Relaxed structures from a DFT study of Al substituting for Ni at the asymmetric 35.4° grain boundary (1 -4 1)/(-11 -4 5) (Σ27) in CsCl-type NiAl

They can include metastable forms and reference structures, such as a clean host or a free molecule. Learned potentials proposed many of the starting structures, and made any amorphous part.

A form of the boundary (Al155Ni123), relaxed in r2SCAN:
278
Lattice="9.498 0 -0.0017 -4.3173 10.99 -0.0001 -3.8559 8.3932 33.8442" pbc="T T T"
Al 0.854 1.818 -0.003
Ni -2.159 5.495 0
Al 2.59 5.495 0
Al 4.32 9.17 0.003
Ni -0.42 9.168 0.068
Ni 4.772 4.468 0.623
Ni 3.023 0.806 0.689
Al 7.761 0.82 0.676
Al -0.002 4.446 0.666
Al 1.728 8.148 0.686
Ni -3.012 8.167 0.688
Ni 2.148 3.428 1.329
Al 6.897 3.424 1.328
Ni 3.908 7.12 1.338
Al -0.874 7.139 1.38
Ni -3.897 10.802 1.362
Al 0.873 10.821 1.369
Al 4.335 2.445 2.013
Ni 1.281 6.059 2.021
Al 6.063 6.105 2.001
Ni 3.024 9.805 2.038
Ni -0.452 2.422 2.076
Al -1.747 9.785 2.072
Ni -1.302 5.037 2.628
Al 3.478 5.034 2.633
Al 1.712 1.409 2.71
Ni 0.43 8.804 2.728
Al 5.197 8.778 2.7
Ni 6.5 1.445 2.764
Al 2.584 7.732 3.28
Al 0.836 4.041 3.397
Ni 5.678 4.043 3.379
Ni -2.164 7.767 3.435
Ni -0.461 11.439 3.393
Al 4.309 11.392 3.422
Ni 4.739 6.697 3.944
Al -0.036 6.665 3.991
Ni 2.993 2.988 4.055
Al 1.711 10.456 4.125
Al 7.834 3.081 4.158
Ni -3.018 10.424 4.199
Ni 2.194 5.656 4.6
Al 5.162 2.018 4.749
Al 6.884 5.71 4.671
Ni 3.853 9.351 4.671
Ni 0.457 1.959 4.754
Al -0.856 9.455 4.769
Ni 1.284 8.358 5.23
Al 4.331 4.66 5.317
Al 5.979 8.305 5.437
Ni 3.078 12.033 5.538
Al -1.679 12.03 5.641
Al 3.437 7.256 5.848
Al 1.759 3.66 6.022
Ni -1.279 7.42 5.975
Ni 6.44 3.575 6.116
Al -4.344 10.93 6.199
Al 0.962 6.407 6.494
Al 2.71 9.719 6.776
Al -0.491 2.499 6.946
Ni 4.044 2.773 6.896
Al -1.523 5.129 6.936
Ni -2.227 9.886 6.872
Al 1.27 11.885 7.199
Ni 3.008 5.248 7.367
Al 0.051 9.017 7.394
Al 5.381 4.914 7.836
Al -2.625 7.797 8.042
Al 4.249 7.169 8.231
Ni 3.576 11.628 8.219
Ni 1.917 2.756 8.275
Ni -0.521 6.745 8.28
Al 6.855 2.861 8.446
Al 0.654 4.675 8.412
Al -1.137 11.599 8.353
Al 5.017 9.663 8.653
Al 1.668 7.265 9.076
Al 3.979 3.264 9.367
Al -3.786 12.203 9.479
Al 2.28 10.027 9.642
Al -2.032 5.547 9.69
Ni 1.099 12.214 9.655
Ni -2.384 10.01 9.834
Al -0.939 8.025 10.17
Ni 3.614 8.041 10.25
Ni 6.126 3.769 10.503
Ni 0.253 5.824 10.501
Al 4.853 5.876 10.524
Al 1.508 3.68 10.605
Ni -1.575 12.569 10.61
Al 3.24 12.627 10.769
Al -0.21 10.532 10.949
Ni 4.511 10.494 10.903
Al 5.855 8.364 11.164
Ni 1.182 8.386 11.293
Al 2.429 6.251 11.532
Al -1.114 4.083 11.706
Ni 3.714 4.078 11.706
Ni -4.079 12.966 11.859
Al 0.658 12.997 11.927
Ni 1.983 10.885 11.973
Al -2.763 10.952 12.074
Ni -1.507 8.877 12.296
Al 3.328 8.835 12.427
Al -0.269 6.747 12.593
Ni 1.056 4.644 12.788
Al 5.908 4.571 12.806
Al -1.932 13.457 12.985
Al 4.063 11.436 13.194
Al 0.618 9.404 13.446
Ni 5.473 9.359 13.477
Al -2.827 7.206 13.623
Ni 1.919 7.265 13.721
Al 3.261 5.154 13.891
Ni -1.503 5.127 13.975
Al -4.574 13.982 14.096
Ni 0.185 14.04 14.12
Ni -3.305 11.89 14.321
Al 1.5 11.92 14.256
Al -1.89 9.845 14.535
Ni 2.785 9.824 14.565
Ni -0.645 7.702 14.766
Al 4.138 7.688 14.774
Ni 5.443 5.546 15.021
Al 0.668 5.596 15.053
Al 2.396 14.427 15.211
Ni -2.361 14.454 15.197
Al -1.072 12.351 15.405
Ni 3.69 12.32 15.467
Al 4.968 10.244 15.708
Ni 0.252 10.255 15.715
Ni -3.207 8.154 15.895
Al 1.52 8.162 15.935
Ni 2.844 6.091 16.132
Al -1.912 6.077 16.17
Ni -4.955 14.949 16.352
Al -0.219 14.948 16.379
Ni 1.082 12.837 16.504
Al -3.667 12.847 16.584
Al 2.389 10.738 16.821
Ni -2.355 10.766 16.777
Al -1.07 8.642 17.023
Ni 3.673 8.614 17.067
Ni 0.236 6.543 17.34
Al 4.985 6.533 17.26
Al 1.538 4.433 17.465
Ni 6.273 4.431 17.492
Ni -1.526 13.29 17.713
Al 3.231 13.303 17.674
Al -0.201 11.219 17.909
Ni 4.526 11.227 17.95
Al -3.649 9.136 18.136
Ni 1.067 9.126 18.129
Al 2.39 7.029 18.439
Ni -2.371 7.06 18.377
Ni 3.68 4.926 18.647
Al -1.078 4.954 18.633
Ni -4.124 13.834 18.823
Al 0.65 13.784 18.791
Al -2.819 11.692 19.07
Ni 1.963 11.679 19.079
Al 3.209 9.536 19.309
Ni -1.466 9.557 19.279
Ni 4.624 7.49 19.523
Al -0.182 7.46 19.588
Ni 1.134 5.341 19.724
Al 5.892 5.398 19.748
Ni 2.822 14.253 19.869
Al -1.943 14.226 19.953
Ni -0.601 12.115 20.123
Al 4.145 12.175 20.221
Ni -4.154 10.021 20.367
Al 0.7 9.976 20.398
Al -2.745 7.944 20.65
Al 3.251 5.923 20.86
Al -4.59 14.809 21.038
Ni 0.263 14.736 21.056
Al 1.587 12.633 21.251
Al -2.009 10.545 21.417
Ni 2.826 10.504 21.548
Al 4.081 8.429 21.77
Al 0.66 6.384 21.917
Ni -0.664 8.495 21.871
Ni 5.398 6.414 21.985
Ni -2.395 15.302 22.138
Al 2.433 15.298 22.138
Al -1.11 13.13 22.312
Ni 0.137 10.994 22.551
Al -4.536 11.016 22.68
Al 1.528 8.849 22.895
Ni -3.193 8.886 22.942
Al -1.921 6.754 23.075
Ni 2.894 6.811 23.234
Al -0.19 15.701 23.239
Al -3.534 13.505 23.32
Ni 1.065 13.556 23.343
Ni -4.808 15.612 23.341
Ni -2.295 11.339 23.594
Al 2.257 11.355 23.674
Ni 3.702 9.37 24.01
Ni 0.219 7.167 24.189
Al -0.962 9.353 24.202
Al 3.351 13.834 24.154
Al 5.104 7.178 24.365
Al -2.66 16.117 24.477
Al -0.35 12.115 24.768
Al -3.699 9.718 25.191
Al 0.664 14.705 25.433
Al -5.536 16.519 25.398
Al 2.455 7.781 25.492
Ni -2.257 7.752 25.626
Al -2.93 12.212 25.613
Ni 1.839 12.635 25.564
Ni -0.598 16.625 25.569
Al 3.944 11.583 25.802
Al -4.063 14.466 26.008
Al 1.267 10.364 26.45
Ni -1.69 14.133 26.477
Al 0.049 7.495 26.645
Al 2.842 14.252 26.908
Ni -2.725 16.607 26.948
Al 1.81 16.882 26.898
Ni 3.545 9.494 26.972
Al -1.392 9.662 27.068
Al 0.356 12.973 27.35
Al 5.663 8.45 27.645
Ni -5.121 15.805 27.728
Al -0.44 15.721 27.822
Ni 2.597 11.96 27.869
Al -2.118 12.124 27.996
Al 2.997 7.35 28.203
Ni -1.759 7.348 28.306
Al -4.661 11.076 28.407
Al -3.012 14.721 28.528
Ni 0.035 11.023 28.614
Al 2.174 9.925 29.075
Al -3.844 17.362 29.095
Ni 0.861 17.421 29.091
Ni -2.534 10.029 29.173
Al -5.566 13.671 29.174
Ni -0.876 13.725 29.244
Ni 4.336 8.957 29.645
Al -0.392 8.925 29.719
Al -6.516 16.299 29.686
Ni -1.675 16.392 29.789
Ni -3.421 12.683 29.901
Al 1.355 12.716 29.853
Al -2.991 7.989 30.422
Ni 3.482 11.614 30.409
Al 0.483 15.34 30.448
Ni 1.78 7.942 30.451
Ni -4.36 15.337 30.465
Al -1.266 11.649 30.564
Al -3.879 10.602 31.144
Ni 0.889 10.576 31.116
Ni -5.181 17.935 31.08
Al -0.394 17.972 31.134
Al -2.159 14.347 31.211
Ni 2.621 14.344 31.216
Ni -1.705 9.575 31.806
Al 3.065 9.595 31.772
Al -4.744 13.276 31.844
Ni 0.038 13.321 31.823
Al -3.016 16.936 31.831
Ni 1.771 16.958 31.768
Al 0.445 8.56 32.475
Ni 5.215 8.578 32.483
Al 2.193 12.241 32.464
Ni -2.589 12.261 32.506
Al -5.579 15.956 32.516
Ni -0.83 15.952 32.515
Al -0.41 11.232 33.158
Ni 4.331 11.213 33.156
Ni -3.453 14.912 33.221
Al 1.321 14.934 33.178
Al -6.442 18.56 33.168
Ni -1.704 18.574 33.156
Ni 1.739 10.212 33.776

A form of the boundary (Al153Ni121), relaxed in r2SCAN:
274
Lattice="9.498 0 -0.0033 -4.3173 10.99 -0.0049 -2.588 1.4867 32.8208" pbc="T T T"
Ni 5.616 1.798 0.013
Ni -2.159 5.495 0
Al 2.59 5.495 0
Al 4.319 9.168 0.022
Ni 3.025 0.825 0.651
Al 7.779 0.801 0.659
Al 0.002 4.457 0.66
Ni 4.768 4.479 0.659
Ni -3.019 8.148 0.691
Al 1.709 8.144 0.691
Ni 2.165 3.45 1.293
Al 6.916 3.454 1.344
Al -0.871 7.129 1.364
Ni 3.878 7.13 1.386
Ni -3.894 10.808 1.388
Al 0.845 10.785 1.355
Ni -0.425 2.395 2.034
Al 4.32 2.455 2.023
Ni 1.294 6.095 2.019
Al 6.056 6.103 2.026
Al -1.736 9.792 2.041
Ni 3.007 9.772 2.06
Al 1.77 1.421 2.673
Ni 6.462 1.406 2.665
Ni -1.261 5.05 2.697
Al 3.464 5.064 2.681
Ni 0.418 8.777 2.714
Al 5.179 8.775 2.697
Al 0.91 4.04 3.326
Ni 3.911 0.446 3.409
Al 8.575 0.397 3.44
Ni 5.624 4.07 3.391
Al 2.537 7.735 3.388
Ni -2.175 7.762 3.398
Al 7.767 2.986 4.022
Al 0.002 6.716 4.03
Ni 4.721 6.76 4.016
Ni 3.069 3.021 4.114
Ni -3.074 10.413 4.116
Al 1.712 10.409 4.092
Ni 0.487 1.983 4.632
Ni 2.175 5.67 4.674
Al 6.921 5.73 4.699
Ni 3.845 9.312 4.71
Al -0.879 9.423 4.7
Al 5.249 1.995 4.761
Ni -0.376 4.566 5.312
Al 2.585 1.026 5.448
Al 4.363 4.75 5.396
Al -3.505 8.336 5.425
Ni 1.247 8.401 5.532
Ni 6.539 3.669 6.011
Ni -1.268 7.482 5.985
Al 1.739 3.552 6.056
Al 3.442 7.313 6.058
Ni 0.33 10.928 6.21
Al -4.325 10.986 6.162
Al -0.812 2.478 6.583
Al 0.836 6.313 6.627
Al 2.545 10.096 6.665
Ni 4.022 2.789 6.818
Ni -2.151 9.934 6.794
Al -1.597 5.417 7.168
Al 6.07 1.65 7.382
Al -0.086 8.891 7.823
Al 5.514 4.59 7.926
Al 2.853 5.018 7.943
Al -2.675 7.748 7.927
Al 3.285 0.764 8.05
Ni 0.452 4.279 7.969
Ni 4.552 6.854 8.121
Ni 8.027 0.601 8.168
Al 4.578 9.26 8.3
Al 2.404 7.642 8.634
Al -1.632 3.425 8.825
Al 0.447 1.613 9.061
Al 3.957 2.947 9.279
Al 0.122 6.237 9.337
Al -2.619 10.107 9.284
Al 2.189 10.189 9.467
Al -2.492 5.915 9.854
Ni -1.422 8.015 9.958
Al 4.448 5.708 10.15
Al 1.342 3.765 10.208
Ni 2.507 1.341 10.335
Ni 6.049 3.704 10.311
Ni 0.995 8.295 10.416
Ni 4.584 10.528 10.437
Al 7.322 1.502 10.466
Al -0.393 10.31 10.69
Al -3.827 8.209 10.809
Al 2.121 6.24 11.234
Ni 3.44 4.037 11.439
Ni 0.067 2 11.528
Al -1.28 4.068 11.464
Al 4.747 1.92 11.581
Ni 1.741 10.831 11.774
Al 3.033 8.773 11.853
Al -3.024 10.883 11.897
Al -0.493 6.746 12.1
Ni -1.764 8.846 12.205
Ni 4.282 6.714 12.336
Ni 0.845 4.581 12.483
Al 5.627 4.612 12.504
Al 2.148 2.438 12.706
Ni 6.869 2.455 12.685
Ni -0.864 11.321 12.897
Al 3.908 11.352 12.855
Ni -4.359 9.208 13.049
Al 0.453 9.223 13.116
Al -3.014 7.149 13.371
Ni 1.732 7.147 13.402
Al 3.015 5.032 13.641
Ni -1.681 5.075 13.631
Al -0.435 2.924 13.817
Ni 4.296 2.906 13.811
Al 5.613 0.807 14.035
Ni 0.833 0.852 14.095
Ni 2.623 9.71 14.161
Al -2.19 9.732 14.333
Ni -0.845 7.62 14.475
Al 3.879 7.64 14.533
Al 0.448 5.526 14.723
Ni 5.184 5.553 14.698
Al 6.47 3.417 14.924
Ni 1.71 3.413 14.963
Ni 7.767 1.315 15.139
Al 3.017 1.3 15.173
Al -4.766 10.187 15.387
Ni -0.004 10.197 15.415
Al 1.306 8.114 15.612
Ni -3.459 8.089 15.677
Al -2.162 6.006 15.851
Ni 2.587 5.986 15.887
Ni -0.875 3.895 16.042
Al 3.882 3.885 16.067
Al 0.406 1.796 16.341
Ni 5.199 1.783 16.279
Ni -2.618 10.675 16.542
Al 2.175 10.662 16.479
Al -1.3 8.573 16.754
Ni 3.456 8.563 16.778
Ni -0.006 6.472 16.934
Al 4.743 6.452 16.969
Ni 6.041 4.368 17.144
Al 1.275 4.344 17.209
Ni 2.585 2.261 17.405
Al 7.347 2.27 17.434
Al -0.436 11.157 17.648
Ni -5.186 11.142 17.682
Al -3.889 9.041 17.897
Ni 0.872 9.044 17.858
Ni -2.603 6.905 18.123
Al 2.133 6.932 18.098
Al -1.298 4.818 18.288
Ni 3.426 4.838 18.346
Al 4.771 2.726 18.488
Ni -0.041 2.747 18.66
Ni 1.748 11.606 18.726
Al -3.032 11.65 18.786
Al 3.017 9.534 19.004
Ni -1.715 9.551 19.01
Al -0.434 7.426 19.18
Ni 4.262 7.382 19.189
Ni 0.849 5.311 19.419
Al 5.595 5.309 19.45
Al 2.128 3.235 19.704
Ni 6.94 3.25 19.772
Ni 3.446 1.137 19.923
Al -1.327 1.106 19.966
Ni -4.288 10.002 20.136
Al 0.433 10.02 20.115
Al -3.046 7.846 20.317
Ni 1.736 7.877 20.337
Ni -1.701 5.743 20.485
Ni 4.346 3.612 20.616
Al 3.074 5.711 20.721
Al 5.605 1.574 20.924
Ni 0.841 1.627 21.047
Al -0.452 3.685 20.967
Al -2.166 10.538 21.239
Ni 2.515 10.458 21.292
Ni -0.859 8.42 21.382
Al 3.861 8.389 21.356
Al 0.461 6.217 21.587
Al 6.409 4.249 22.012
Al 2.974 2.147 22.131
Ni -2.003 1.93 22.383
Ni 1.586 4.163 22.405
Al -4.74 10.956 22.354
Ni -3.468 8.754 22.51
Ni 0.075 11.117 22.486
Al 1.239 8.693 22.613
Al -1.867 6.749 22.671
Ni 4.003 4.443 22.863
Al 5.073 6.542 22.967
Al 0.393 2.269 23.354
Al 5.2 2.35 23.537
Al 2.459 6.221 23.483
Al -1.376 9.51 23.542
Al 2.134 10.845 23.76
Al 4.213 9.033 23.995
Al 0.177 4.815 24.187
Al -1.996 3.197 24.521
Ni -1.971 5.604 24.7
Ni -5.445 11.856 24.653
Al -0.704 11.694 24.771
Al 5.256 4.71 24.894
Al -0.272 7.44 24.878
Al -2.933 7.867 24.895
Ni 2.129 8.178 24.852
Al 2.668 3.566 24.998
Al -3.488 10.808 25.439
Al 4.178 7.041 25.652
Ni 4.732 2.524 26.027
Ni -1.441 9.669 26.003
Al 0.036 2.362 26.155
Al 1.745 6.145 26.194
Al 3.393 9.98 26.238
Ni 2.252 1.53 26.611
Al 6.906 1.472 26.659
Ni 3.85 4.976 26.836
Al -0.861 5.145 26.763
Ni -3.957 8.789 26.81
Al 0.843 8.906 26.765
Ni 1.334 4.057 27.289
Al 6.086 4.122 27.396
Al -1.782 7.708 27.425
Al -0.003 11.431 27.373
Ni 2.957 7.892 27.509
Al 3.46 3.034 28.121
Ni -1.264 3.146 28.11
Al -4.339 6.728 28.122
Ni 0.406 6.787 28.147
Al -2.667 10.462 28.059
Ni 2.094 10.474 28.189
Al 0.869 2.048 28.728
Ni 5.656 2.044 28.705
Ni -0.488 9.436 28.707
Ni -2.139 5.698 28.805
Al 2.58 5.741 28.791
Al -5.185 9.472 28.799
Al 0.044 4.723 29.433
Ni 4.757 4.696 29.423
Ni -3.043 8.388 29.43
Ni -1.329 12.012 29.412
Al -5.993 12.061 29.381
Al 1.671 8.418 29.495
Al -2.597 3.683 30.124
Ni 2.163 3.681 30.107
Al -0.883 7.394 30.139
Ni 3.842 7.408 30.124
Al 0.812 11.037 30.148
Ni -3.881 11.051 30.156
Ni -0.426 2.685 30.761
Al 4.317 2.666 30.779
Al -3.475 6.355 30.794
Ni 1.287 6.362 30.802
Al -1.739 10.003 30.797
Ni 3.006 10.062 30.787
Ni 6.475 1.649 31.432
Ni -1.296 5.327 31.435
Al 1.736 1.673 31.466
Al 3.452 5.328 31.457
Al -4.334 9.004 31.477
Ni 0.416 9.007 31.528
Al 0.872 4.314 32.13
Ni 5.6 4.31 32.13
Ni -2.186 7.979 32.161
Al 2.579 8 32.161
Ni -0.443 11.632 32.17
Al -5.198 11.656 32.162
Al -1.738 3.289 32.798
Ni -3.035 10.659 32.808

A form of the boundary (Al153Ni121), relaxed in r2SCAN:
274
Lattice="9.498 0 0.005 -4.3173 10.99 0.001 1.4847 5.8371 33.1089" pbc="T T T"
Al 0.857 1.827 0.007
Ni 5.603 1.85 0.006
Ni -2.159 5.495 0
Al 2.59 5.495 0
Ni -3.001 8.138 0.647
Ni 3.021 0.832 0.678
Al 7.752 0.809 0.684
Al -0.033 4.485 0.709
Ni 4.749 4.488 0.663
Al 1.731 8.127 0.679
Ni 3.917 7.108 1.314
Ni 2.131 3.458 1.368
Al 6.904 3.474 1.364
Al -0.86 7.1 1.358
Ni -3.867 10.795 1.359
Al 0.868 10.792 1.353
Ni -0.455 2.448 1.988
Al 4.318 2.449 2.019
Ni 1.263 6.066 2.038
Al 6.059 6.099 2.016
Al -1.692 9.777 2
Ni 3.035 9.762 2.012
Al 5.196 8.739 2.646
Al 1.703 1.435 2.742
Al 3.444 5.102 2.676
Ni 0.441 8.71 2.735
Ni 6.496 1.473 2.781
Ni -1.326 5.071 2.851
Ni 5.594 4.085 3.329
Ni -2.168 7.74 3.317
Al 2.604 7.688 3.32
Al 0.816 3.994 3.419
Ni -0.426 11.446 3.382
Al 4.351 11.442 3.356
Ni 4.796 6.726 4.045
Ni -2.973 10.311 4.022
Al 1.72 10.379 3.99
Ni 3.045 3.076 4.052
Al -0.051 6.72 4.111
Al 7.772 3.057 4.153
Ni 3.886 9.369 4.586
Ni 2.073 5.634 4.672
Al -0.846 9.331 4.7
Al 5.209 2.145 4.814
Al 6.908 5.726 4.863
Al 4.272 4.704 5.307
Ni 7.317 0.969 5.373
Al 2.584 1.072 5.367
Ni 1.37 8.311 5.351
Al 6.04 8.337 5.393
Ni -0.441 4.689 5.517
Al 5.261 10.966 5.912
Al 3.475 7.342 5.983
Ni 0.445 11.081 5.952
Al 1.652 3.604 6.1
Al 2.674 9.93 6.609
Al 8.67 2.613 6.702
Al 0.916 6.302 6.721
Ni -2.089 10.035 6.665
Ni 5.462 6.291 6.824
Ni 3.787 2.717 6.933
Al 6.198 3.979 6.976
Al 0.133 9.127 7.238
Ni 1.328 1.529 7.396
Al 6.115 1.354 7.585
Al 7.206 7.674 7.651
Al 3.43 5.133 7.788
Ni 4.058 11.558 7.763
Ni 2.128 7.942 7.921
Al -0.882 4.978 8.061
Al -0.821 11.59 8.147
Al 4.449 7.536 8.65
Al 6.054 10.588 8.793
Ni -1.371 9.402 9.041
Al 2.069 3.134 9.081
Al 3.313 9.798 9.117
Al 4.743 3.05 9.186
Ni 7.183 3.219 9.158
Ni 1.355 5.486 9.154
Al 6.087 5.485 9.249
Al -0.04 7.39 9.217
Al 0.744 10.021 10.006
Al 4.149 12.256 9.986
Ni 2.178 7.899 10.325
Al 6.727 8.025 10.307
Al 3.393 5.663 10.425
Al -0.218 3.805 10.485
Ni -3.14 12.596 10.765
Al 1.671 12.57 10.917
Al -1.84 10.542 11.09
Ni 2.798 10.476 11.263
Ni -0.56 8.454 11.367
Al 4.239 8.467 11.38
Al 0.745 6.272 11.494
Ni 5.491 6.316 11.476
Ni 1.934 4.099 11.571
Al 6.794 4.139 11.609
Al 3.399 2.12 11.709
Al 5.076 10.985 12.17
Ni 0.354 10.971 12.273
Al 1.602 8.82 12.506
Ni 6.372 8.834 12.522
Ni 2.952 6.722 12.58
Al 7.667 6.729 12.579
Al 4.19 4.611 12.766
Ni 8.948 4.659 12.804
Al 0.671 2.531 12.976
Ni 5.449 2.544 13.088
Ni -2.236 11.508 13.246
Al 2.512 11.503 13.382
Al -0.975 9.361 13.595
Ni 3.794 9.43 13.596
Ni 0.286 7.188 13.733
Al 5.048 7.222 13.766
Al 1.603 5.102 13.903
Ni 6.347 5.089 13.853
Ni 2.891 3.01 14.053
Al 7.658 3.011 14.108
Al -0.121 11.934 14.471
Ni 4.673 11.937 14.485
Ni 1.196 9.835 14.701
Al 5.969 9.856 14.69
Al 2.471 7.696 14.86
Ni 7.199 7.706 14.866
Ni 3.733 5.574 15.02
Al 8.491 5.577 15.048
Ni 9.804 3.479 15.248
Al 5.03 3.501 15.287
Al -2.666 12.413 15.555
Ni 2.056 12.449 15.569
Ni -1.367 10.317 15.847
Al 3.351 10.317 15.834
Al -0.113 8.172 15.986
Ni 4.627 8.198 15.985
Ni 1.154 6.032 16.187
Al 5.896 6.052 16.158
Al 2.464 3.941 16.386
Ni 7.194 3.967 16.37
Ni -0.511 12.87 16.737
Al 4.219 12.896 16.72
Al 0.787 10.785 16.948
Ni 5.529 10.805 16.919
Ni 2.056 8.639 17.121
Al 6.796 8.665 17.12
Al 3.331 6.52 17.272
Ni 8.049 6.52 17.259
Ni 4.627 4.388 17.538
Al 9.349 4.424 17.551
Al 1.652 13.336 17.819
Ni -3.121 13.358 17.858
Al -1.809 11.26 18.058
Ni 2.949 11.263 18.086
Ni -0.516 9.131 18.24
Al 4.212 9.141 18.246
Al 0.713 6.981 18.417
Ni 5.486 7.002 18.406
Ni 2.01 4.9 18.621
Al 6.804 4.903 18.635
Al -0.975 13.826 18.999
Ni 3.792 13.827 19.053
Al 5.079 11.734 19.204
Al 1.635 9.614 19.34
Ni 0.336 11.748 19.254
Ni 6.396 9.649 19.374
Ni 2.889 7.407 19.511
Al 7.658 7.476 19.511
Al 4.171 5.334 19.725
Ni 8.918 5.329 19.86
Ni 1.234 14.293 20.019
Al 6.012 14.306 20.131
Ni -2.265 12.178 20.303
Al 2.493 12.226 20.34
Al -0.984 10.108 20.527
Ni 3.731 10.115 20.526
Ni 0.311 8.003 20.584
Al 5.08 8.017 20.6
Ni 6.329 5.866 20.833
Al 1.607 5.852 20.936
Al 3.284 14.717 21.398
Al -0.111 12.698 21.497
Ni 4.749 12.738 21.535
Ni 1.192 10.521 21.63
Al 5.937 10.565 21.613
Al 2.443 8.37 21.726
Ni 7.243 8.383 21.739
Ni 3.885 6.361 21.843
Al 8.522 6.294 22.016
Al 5.011 4.267 22.19
Ni 9.823 4.241 22.342
Al 6.901 13.032 22.621
Al 3.29 11.174 22.681
Al -0.045 8.812 22.799
Ni 4.505 8.938 22.782
Al 2.533 4.581 23.12
Al 5.939 6.816 23.101
Al 6.723 9.447 23.889
Al 0.595 11.352 23.857
Ni -0.5 13.618 23.949
Al 1.94 13.787 23.921
Al 3.369 7.039 23.989
Ni 5.328 11.351 23.953
Al 4.614 13.703 24.026
Ni 8.053 7.435 24.065
Al 0.629 6.249 24.313
Al 2.233 9.3 24.457
Al 7.503 5.247 24.96
Al 7.565 11.859 25.045
Ni 4.555 8.895 25.186
Ni 2.625 5.279 25.344
Al 3.253 11.704 25.318
Al -0.523 9.162 25.455
Al 0.568 15.483 25.521
Ni 5.355 15.308 25.71
Al 6.55 7.71 25.868
Al 0.485 12.858 26.13
Ni 2.895 14.12 26.174
Ni 1.221 10.546 26.282
Ni 8.772 6.802 26.441
Al 5.767 10.535 26.386
Al -1.988 14.224 26.404
Al 4.008 6.907 26.497
Al 5.031 13.233 27.006
Al 3.207 9.495 27.123
Ni 6.238 5.756 27.154
Al 1.421 5.871 27.195
Ni 7.124 12.148 27.589
Al 0.642 8.5 27.714
Al 4.099 15.765 27.739
Ni -0.634 15.868 27.734
Ni 5.313 8.526 27.756
Al 2.41 12.133 27.8
Al -0.225 11.111 28.243
Al 1.473 14.692 28.292
Al 7.529 7.505 28.407
Ni 4.61 11.203 28.434
Ni 2.796 7.468 28.52
Al 6.734 10.117 28.995
Al -1.089 13.78 28.954
Al 4.963 6.457 29.116
Ni 9.656 6.526 29.084
Ni 1.886 10.111 29.061
Ni 3.638 13.761 29.055
Ni 7.109 5.391 29.724
Al 5.867 12.842 29.687
Al 2.332 5.395 29.751
Al 4.078 9.149 29.786
Ni 8.851 9.097 29.789
Ni 1.089 12.752 29.778
Ni 8.009 11.766 30.256
Ni 0.186 15.364 30.326
Ni 6.242 8.126 30.371
Al 3.238 11.735 30.431
Al 4.98 15.401 30.364
Al 1.487 8.098 30.46
Ni 3.647 7.075 31.094
Al 8.374 7.06 31.106
Al 0.624 10.738 31.09
Ni 5.42 10.771 31.069
Al 2.364 14.388 31.088
Ni 7.137 14.389 31.119
Ni 10.55 6.042 31.748
Al 7.543 9.737 31.748
Al -0.221 13.363 31.742
Ni 4.551 13.379 31.739
Al 5.815 6.045 31.753
Ni 2.765 9.729 31.792
Al 4.951 8.71 32.428
Ni 1.934 12.349 32.444
Al 6.715 12.352 32.397
Al -1.069 16.028 32.423
Ni 3.661 16.005 32.428
Ni 9.684 8.699 32.459
Ni 1.079 14.987 33.101
Al 5.826 15.01 33.1
